Relaxed structures: P63/mmc Er(0001) on I4/mmm Pa(110)

3 cells of Er(0001) on 4 of Pa(110), with [01-10] along [001]; the film is strained by +3.3% and +2.9% in the plane and −2.1% along its normal. The learned potential PET-MAD placed the film on the substrate, for up to three pairs of terminations. DFT then relaxed up to 6 Å on each side of the interface, with the rest of the substrate held and the rest of the film rigid, and the same atoms of each slab alone.

The interface (Er15Pa20), relaxed in r2SCAN+rVV10:
35
Lattice="6.3606 0 0 3.1803 5.531 0 0 0 38.4" pbc="T T F"
Pa 1.591 2.764 6.629
Pa 4.772 2.764 6.629
Pa 3.182 5.53 6.629
Pa 6.362 5.53 6.629
Pa 3.181 2.76 9.392
Pa 6.362 2.76 9.392
Pa 4.771 5.526 9.392
Pa 7.952 5.526 9.392
Pa 0 0 12.154
Pa 3.18 0 12.154
Pa 1.59 2.766 12.154
Pa 4.771 2.766 12.154
Pa 4.784 0.008 14.896
Pa 6.343 2.755 14.946
Pa 4.783 5.51 14.902
Pa 3.162 2.744 14.954
Pa 3.228 5.407 17.623
Pa 3.247 0.001 17.673
Pa 4.752 2.681 17.72
Pa 7.891 2.735 17.68
Er 5.886 4.035 20.533
Er 5.833 0.373 20.573
Er 2.747 2.195 20.561
Er 3.752 0.353 23.288
Er 6.93 2.205 23.288
Er 3.75 4.065 23.291
Er 5.867 0.367 25.995
Er 2.687 2.21 25.995
Er 5.867 4.054 25.995
Er 3.74 0.36 28.815
Er 6.92 2.204 28.815
Er 3.74 4.048 28.815
Er 5.866 0.354 31.524
Er 2.686 2.197 31.524
Er 5.866 4.041 31.524

The slab of I4/mmm Pa(110) alone (Pa20), relaxed in r2SCAN+rVV10:
20
Lattice="6.3606 0 0 3.1803 5.531 0 0 0 25.6" pbc="T T F"
Pa 1.591 2.764 7.215
Pa 4.772 2.764 7.215
Pa 3.182 5.53 7.215
Pa 6.362 5.53 7.215
Pa 3.181 2.76 9.978
Pa 6.362 2.76 9.978
Pa 4.771 5.526 9.978
Pa 7.952 5.526 9.978
Pa 0 0 12.74
Pa 3.18 0 12.74
Pa 1.59 2.766 12.74
Pa 4.771 2.766 12.74
Pa 3.179 2.738 15.503
Pa 6.36 2.739 15.5
Pa 4.773 5.505 15.5
Pa 7.955 5.511 15.501
Pa 1.588 2.739 18.221
Pa 4.767 2.74 18.224
Pa 3.174 5.507 18.213
Pa 6.355 5.51 18.215

The strained slab of P63/mmc Er(0001) alone (Er15), relaxed in r2SCAN+rVV10:
15
Lattice="6.3606 0 0 3.1803 5.531 0 0 0 25.6" pbc="T T F"
Er 5.689 0.355 7.433
Er 2.509 2.199 7.433
Er 5.689 4.042 7.433
Er 3.572 0.339 10.08
Er 6.752 2.183 10.08
Er 3.572 4.026 10.08
Er 5.698 0.341 12.81
Er 2.518 2.184 12.81
Er 5.698 4.028 12.81
Er 3.572 0.334 15.631
Er 6.752 2.178 15.631
Er 3.571 4.022 15.631
Er 5.698 0.328 18.34
Er 2.518 2.171 18.34
Er 5.698 4.015 18.34
